Relaxed structures from a DFT study of these cases:
- WCl5 adsorbed on bare Co(0001)
- the reaction WCl5 → WCl4* + Cl* on bare Co(0001)

They can include metastable forms and reference structures, such as a clean host or a free molecule. Learned potentials proposed many of the starting structures, and made any amorphous part.

A slab (Cl5Co64W, net moment 115.1 μB), relaxed in r2SCAN+rVV10 with the first 32 atoms held:
70
Lattice="9.8533 0 0 -4.9267 8.5332 0 0 0 25" pbc="T T F"
Co 0 1.422 6
Co 2.463 1.422 6
Co 4.927 1.422 6
Co 7.39 1.422 6
Co -1.232 3.556 6
Co 1.232 3.556 6
Co 3.695 3.556 6
Co 6.158 3.556 6
Co -2.463 5.689 6
Co 0 5.689 6
Co 2.463 5.689 6
Co 4.927 5.689 6
Co -3.695 7.822 6
Co -1.232 7.822 6
Co 1.232 7.822 6
Co 3.695 7.822 6
Co 1.232 0.711 8.001
Co 3.695 0.711 8.001
Co 6.158 0.711 8.001
Co 8.622 0.711 8.001
Co 0 2.844 8.001
Co 2.463 2.844 8.001
Co 4.927 2.844 8.001
Co 7.39 2.844 8.001
Co -1.232 4.978 8.001
Co 1.232 4.978 8.001
Co 3.695 4.978 8.001
Co 6.158 4.978 8.001
Co -2.463 7.111 8.001
Co 0 7.111 8.001
Co 2.463 7.111 8.001
Co 4.927 7.111 8.001
Co 0.019 1.443 10.042
Co 3.691 3.558 10.034
Co -2.467 5.691 10.046
Co -1.235 7.825 10.046
Co 3.687 7.796 10.042
Co 2.457 1.414 10.073
Co 4.925 1.418 10.069
Co 7.349 1.446 10.059
Co -1.239 3.539 10.099
Co 1.219 3.562 10.062
Co 6.162 3.56 10.068
Co -0.01 5.695 10.053
Co 2.452 5.697 10.061
Co 4.93 5.698 10.073
Co -3.722 7.837 10.072
Co 1.243 7.837 10.098
Co 8.599 0.724 11.842
Co 4.927 2.845 11.949
Co 3.675 0.695 11.969
Co 2.478 2.856 11.954
Co -1.229 4.988 11.978
Co 1.221 4.984 11.959
Co 3.692 4.958 11.953
Co 6.162 5.004 11.968
Co -2.497 7.131 11.956
Co -0.007 7.103 11.978
Co 1.227 0.72 12.07
Co 6.123 0.698 12.117
Co 0.029 2.848 12.055
Co 7.383 2.882 12.117
Co 2.475 7.084 12.054
Co 4.917 7.109 12.071
W 7.868 1.143 14.093
Cl 0.455 1.751 14.121
Cl 3.637 7.258 14.121
Cl 5.552 0.525 14.35
Cl 7.242 3.456 14.352
Cl 8.149 0.98 16.404

A slab (Cl5Co64W, net moment 115.3 μB), relaxed in r2SCAN+rVV10 with the first 32 atoms held:
70
Lattice="9.8533 0 0 -4.9267 8.5332 0 0 0 25" pbc="T T F"
Co 0 1.422 6
Co 2.463 1.422 6
Co 4.927 1.422 6
Co 7.39 1.422 6
Co -1.232 3.556 6
Co 1.232 3.556 6
Co 3.695 3.556 6
Co 6.158 3.556 6
Co -2.463 5.689 6
Co 0 5.689 6
Co 2.463 5.689 6
Co 4.927 5.689 6
Co -3.695 7.822 6
Co -1.232 7.822 6
Co 1.232 7.822 6
Co 3.695 7.822 6
Co 1.232 0.711 8.001
Co 3.695 0.711 8.001
Co 6.158 0.711 8.001
Co 8.622 0.711 8.001
Co 0 2.844 8.001
Co 2.463 2.844 8.001
Co 4.927 2.844 8.001
Co 7.39 2.844 8.001
Co -1.232 4.978 8.001
Co 1.232 4.978 8.001
Co 3.695 4.978 8.001
Co 6.158 4.978 8.001
Co -2.463 7.111 8.001
Co 0 7.111 8.001
Co 2.463 7.111 8.001
Co 4.927 7.111 8.001
Co 7.383 1.415 10.048
Co 3.727 3.576 10.039
Co -2.46 5.69 10.045
Co 1.225 7.824 10.035
Co -0.022 1.442 10.081
Co 2.455 1.41 10.063
Co 4.892 1.432 10.093
Co -1.232 3.55 10.066
Co 1.22 3.556 10.072
Co 6.154 3.553 10.053
Co 0.005 5.693 10.07
Co 2.464 5.669 10.067
Co 4.916 5.699 10.071
Co -3.699 7.809 10.05
Co -1.241 7.84 10.076
Co 3.692 7.834 10.071
Co 2.501 2.838 11.918
Co 7.379 2.823 11.948
Co 2.441 7.092 11.949
Co 1.173 0.696 12.005
Co 6.159 0.716 11.952
Co 4.965 2.844 12.044
Co -1.248 4.974 11.966
Co 3.687 5.011 12.046
Co 6.166 4.989 11.957
Co -2.46 7.101 11.971
Co 0.019 7.122 11.956
Co 4.906 7.102 11.998
Co 3.672 0.672 12.105
Co 8.605 0.707 12.062
Co 0.023 2.879 12.069
Co 1.208 4.992 12.052
Cl 3.743 3.56 14.023
Cl 0.065 0.197 14.096
W 1.857 1.921 14.05
Cl 0.329 3.914 14.147
Cl 3.469 0.128 14.352
Cl 1.788 2.079 16.376

A slab (Cl5Co64W, net moment 115.4 μB), relaxed in r2SCAN+rVV10 with the first 32 atoms held:
70
Lattice="9.8533 0 0 -4.9267 8.5332 0 0 0 25" pbc="T T F"
Co 0 1.422 6
Co 2.463 1.422 6
Co 4.927 1.422 6
Co 7.39 1.422 6
Co -1.232 3.556 6
Co 1.232 3.556 6
Co 3.695 3.556 6
Co 6.158 3.556 6
Co -2.463 5.689 6
Co 0 5.689 6
Co 2.463 5.689 6
Co 4.927 5.689 6
Co -3.695 7.822 6
Co -1.232 7.822 6
Co 1.232 7.822 6
Co 3.695 7.822 6
Co 1.232 0.711 8.001
Co 3.695 0.711 8.001
Co 6.158 0.711 8.001
Co 8.622 0.711 8.001
Co 0 2.844 8.001
Co 2.463 2.844 8.001
Co 4.927 2.844 8.001
Co 7.39 2.844 8.001
Co -1.232 4.978 8.001
Co 1.232 4.978 8.001
Co 3.695 4.978 8.001
Co 6.158 4.978 8.001
Co -2.463 7.111 8.001
Co 0 7.111 8.001
Co 2.463 7.111 8.001
Co 4.927 7.111 8.001
Co -0.006 1.427 10.046
Co 6.191 3.58 10.032
Co 0 5.695 10.04
Co -3.697 7.823 10.046
Co 3.691 7.824 10.038
Co 2.479 1.437 10.087
Co 4.912 1.387 10.054
Co 7.369 1.431 10.089
Co -1.236 3.549 10.068
Co 1.227 3.554 10.079
Co 3.652 3.57 10.055
Co -2.476 5.697 10.069
Co 2.468 5.693 10.067
Co 4.919 5.675 10.088
Co -1.24 7.827 10.08
Co 1.233 7.832 10.068
Co 4.917 2.843 11.844
Co 1.226 0.711 11.951
Co 8.64 0.7 11.957
Co -0.014 2.844 11.975
Co -1.246 4.973 11.962
Co 1.233 5 11.974
Co -2.475 7.104 11.977
Co 0.017 7.108 11.976
Co 2.465 7.115 11.961
Co 4.923 7.137 11.957
Co 3.689 0.699 12.103
Co 6.169 0.722 12.07
Co 2.448 2.849 12.103
Co 7.367 2.844 12.059
Co 3.707 4.987 12.072
Co 6.143 4.964 12.06
Cl 6.695 1.785 14.126
W 4.234 2.442 14.073
Cl 4.886 4.902 14.13
Cl 3.63 0.121 14.352
Cl 1.924 3.078 14.354
Cl 4.543 2.616 16.382

A slab (Cl5Co64W, net moment 115 μB), relaxed in r2SCAN+rVV10 with the first 32 atoms held:
70
Lattice="9.8533 0 0 -4.9267 8.5332 0 0 0 25" pbc="T T F"
Co 0 1.422 6
Co 2.463 1.422 6
Co 4.927 1.422 6
Co 7.39 1.422 6
Co -1.232 3.556 6
Co 1.232 3.556 6
Co 3.695 3.556 6
Co 6.158 3.556 6
Co -2.463 5.689 6
Co 0 5.689 6
Co 2.463 5.689 6
Co 4.927 5.689 6
Co -3.695 7.822 6
Co -1.232 7.822 6
Co 1.232 7.822 6
Co 3.695 7.822 6
Co 1.232 0.711 8.001
Co 3.695 0.711 8.001
Co 6.158 0.711 8.001
Co 8.622 0.711 8.001
Co 0 2.844 8.001
Co 2.463 2.844 8.001
Co 4.927 2.844 8.001
Co 7.39 2.844 8.001
Co -1.232 4.978 8.001
Co 1.232 4.978 8.001
Co 3.695 4.978 8.001
Co 6.158 4.978 8.001
Co -2.463 7.111 8.001
Co 0 7.111 8.001
Co 2.463 7.111 8.001
Co 4.927 7.111 8.001
Co -0.027 1.442 10.045
Co 6.153 3.557 10.035
Co 2.459 5.691 10.049
Co -3.695 7.795 10.042
Co 1.227 7.825 10.044
Co 2.491 1.445 10.061
Co 4.917 1.418 10.07
Co 7.386 1.413 10.073
Co 1.227 3.541 10.094
Co -1.23 3.562 10.059
Co 3.685 3.561 10.067
Co -2.463 5.697 10.06
Co 0.002 5.694 10.051
Co 4.913 5.698 10.075
Co -1.253 7.838 10.098
Co 3.714 7.837 10.072
Co 1.246 0.719 11.848
Co 6.169 0.694 11.97
Co -0.037 2.844 12.05
Co 4.92 2.845 11.951
Co 7.368 2.856 11.952
Co -1.23 4.985 11.956
Co 1.222 4.989 11.981
Co 3.686 5.005 11.976
Co 6.153 4.958 11.954
Co 0.001 7.103 11.969
Co 2.49 7.133 11.955
Co 3.72 0.703 12.118
Co 8.616 0.721 12.071
Co 2.459 2.887 12.104
Co -2.475 7.081 12.056
Co 4.929 7.109 12.074
W 1.971 1.214 14.089
Cl -0.48 1.78 14.122
Cl -3.63 7.326 14.118
Cl 2.591 3.542 14.322
Cl 4.29 0.614 14.355
Cl 1.694 1.072 16.402

A slab (Cl5Co64W, net moment 114.8 μB), relaxed in r2SCAN+rVV10 with the first 32 atoms held:
70
Lattice="9.8533 0 0 -4.9267 8.5332 0 0 0 25" pbc="T T F"
Co 0 1.422 6
Co 2.463 1.422 6
Co 4.927 1.422 6
Co 7.39 1.422 6
Co -1.232 3.556 6
Co 1.232 3.556 6
Co 3.695 3.556 6
Co 6.158 3.556 6
Co -2.463 5.689 6
Co 0 5.689 6
Co 2.463 5.689 6
Co 4.927 5.689 6
Co -3.695 7.822 6
Co -1.232 7.822 6
Co 1.232 7.822 6
Co 3.695 7.822 6
Co 1.232 0.711 8.001
Co 3.695 0.711 8.001
Co 6.158 0.711 8.001
Co 8.622 0.711 8.001
Co 0 2.844 8.001
Co 2.463 2.844 8.001
Co 4.927 2.844 8.001
Co 7.39 2.844 8.001
Co -1.232 4.978 8.001
Co 1.232 4.978 8.001
Co 3.695 4.978 8.001
Co 6.158 4.978 8.001
Co -2.463 7.111 8.001
Co 0 7.111 8.001
Co 2.463 7.111 8.001
Co 4.927 7.111 8.001
Co 1.226 3.56 10.05
Co 3.69 3.559 10.049
Co -3.713 7.836 10.048
Co -1.224 7.836 10.047
Co 0.003 1.437 10.056
Co 2.458 1.417 10.082
Co 4.914 1.437 10.056
Co 7.384 1.434 10.062
Co -1.222 3.552 10.077
Co 6.138 3.552 10.077
Co -2.469 5.681 10.064
Co -0.018 5.687 10.053
Co 2.457 5.711 10.068
Co 4.934 5.687 10.052
Co 1.247 7.816 10.074
Co 3.668 7.815 10.074
Co -2.467 7.122 11.944
Co 1.254 0.676 12.039
Co 3.666 0.677 12.039
Co 6.137 0.696 11.992
Co 8.635 0.697 11.99
Co 0.036 2.843 12.011
Co 4.882 2.842 12.01
Co 2.458 2.861 11.954
Co 7.387 2.873 12.01
Co -1.24 4.98 12.028
Co 1.227 4.983 11.958
Co 3.691 4.984 11.956
Co 6.159 4.979 12.03
Co -0.017 7.084 11.952
Co 4.935 7.083 11.952
Co 2.459 7.122 12.128
W 7.386 1.381 14.043
Cl 7.381 3.964 14.049
Cl 0.008 1.442 14.052
Cl 4.91 1.446 14.055
Cl 2.464 7.508 14.436
Cl 7.387 1.614 16.36

A slab (Cl5Co64W, net moment 113 μB), relaxed in r2SCAN+rVV10 with the first 32 atoms held:
70
Lattice="9.8533 0 0 -4.9267 8.5332 0 0 0 25" pbc="T T F"
Co 0 1.422 6
Co 2.463 1.422 6
Co 4.927 1.422 6
Co 7.39 1.422 6
Co -1.232 3.556 6
Co 1.232 3.556 6
Co 3.695 3.556 6
Co 6.158 3.556 6
Co -2.463 5.689 6
Co 0 5.689 6
Co 2.463 5.689 6
Co 4.927 5.689 6
Co -3.695 7.822 6
Co -1.232 7.822 6
Co 1.232 7.822 6
Co 3.695 7.822 6
Co 1.232 0.711 8.001
Co 3.695 0.711 8.001
Co 6.158 0.711 8.001
Co 8.622 0.711 8.001
Co 0 2.844 8.001
Co 2.463 2.844 8.001
Co 4.927 2.844 8.001
Co 7.39 2.844 8.001
Co -1.232 4.978 8.001
Co 1.232 4.978 8.001
Co 3.695 4.978 8.001
Co 6.158 4.978 8.001
Co -2.463 7.111 8.001
Co 0 7.111 8.001
Co 2.463 7.111 8.001
Co 4.927 7.111 8.001
Co -0.004 1.425 10.035
Co 2.424 5.709 10.046
Co -1.243 7.822 10.035
Co 2.461 1.442 10.079
Co 4.922 1.419 10.051
Co 7.385 1.433 10.061
Co -1.24 3.546 10.053
Co 3.689 3.538 10.06
Co 1.254 3.562 10.095
Co 6.162 3.567 10.101
Co -2.475 5.678 10.068
Co -0.005 5.682 10.052
Co 4.937 5.689 10.065
Co -3.709 7.828 10.061
Co 1.233 7.829 10.068
Co 3.685 7.802 10.063
Co 8.628 0.688 11.947
Co 3.665 4.969 11.886
Co 1.204 0.72 11.955
Co 3.691 0.697 11.959
Co 6.168 0.697 11.971
Co 4.969 2.817 12.034
Co -0.012 2.85 11.956
Co -1.234 4.959 11.953
Co 1.19 4.978 12.05
Co -2.454 7.116 11.955
Co -0.019 7.118 11.952
Co 4.937 7.131 12.036
Co 2.465 2.811 12.134
Co 7.392 2.835 12.061
Co 6.138 5.026 12.089
Co 2.461 7.118 12.057
W 4.174 4.092 14.125
Cl 2.297 5.736 14.073
Cl 6.024 2.478 14.169
Cl 5.725 6.037 14.155
Cl 2.572 2.327 14.402
Cl 4.22 4.308 16.448

A slab (Cl5Co64W, net moment 116.1 μB), relaxed in r2SCAN+rVV10 with the first 32 atoms held:
70
Lattice="9.8533 0 0 -4.9267 8.5332 0 0 0 25" pbc="T T F"
Co 0 1.422 6
Co 2.463 1.422 6
Co 4.927 1.422 6
Co 7.39 1.422 6
Co -1.232 3.556 6
Co 1.232 3.556 6
Co 3.695 3.556 6
Co 6.158 3.556 6
Co -2.463 5.689 6
Co 0 5.689 6
Co 2.463 5.689 6
Co 4.927 5.689 6
Co -3.695 7.822 6
Co -1.232 7.822 6
Co 1.232 7.822 6
Co 3.695 7.822 6
Co 1.232 0.711 8.001
Co 3.695 0.711 8.001
Co 6.158 0.711 8.001
Co 8.622 0.711 8.001
Co 0 2.844 8.001
Co 2.463 2.844 8.001
Co 4.927 2.844 8.001
Co 7.39 2.844 8.001
Co -1.232 4.978 8.001
Co 1.232 4.978 8.001
Co 3.695 4.978 8.001
Co 6.158 4.978 8.001
Co -2.463 7.111 8.001
Co 0 7.111 8.001
Co 2.463 7.111 8.001
Co 4.927 7.111 8.001
Co 4.886 1.446 10.017
Co 7.435 1.46 10.012
Co 1.226 3.559 10.04
Co 1.221 7.764 10.012
Co -0.002 1.416 10.063
Co 2.459 1.416 10.063
Co 6.16 3.544 10.092
Co -1.247 3.56 10.082
Co 3.698 3.563 10.063
Co -2.465 5.69 10.069
Co -0.011 5.699 10.082
Co 2.467 5.693 10.064
Co 4.928 5.698 10.08
Co -3.702 7.817 10.08
Co -1.222 7.827 10.092
Co 3.685 7.827 10.105
Co 6.178 0.699 11.741
Co 1.23 0.735 11.955
Co 3.683 0.74 12.047
Co -0.001 2.841 11.968
Co 4.895 2.839 12.047
Co 2.436 2.86 11.966
Co -1.213 4.966 11.966
Co 1.234 4.98 11.968
Co 3.673 4.967 11.955
Co 6.155 4.958 12.013
Co -2.449 7.123 12.012
Co 8.634 0.697 12.061
Co 7.385 2.832 12.117
Co 0.008 7.121 12.118
Co 2.481 7.107 12.062
Co 4.97 7.087 12.079
W 6.131 0.726 13.916
Cl -3.566 6.325 13.905
Cl 3.286 8.056 14.228
Cl 4.062 1.92 14.259
Cl 7.302 2.689 14.568
Cl 0.089 7.263 14.567
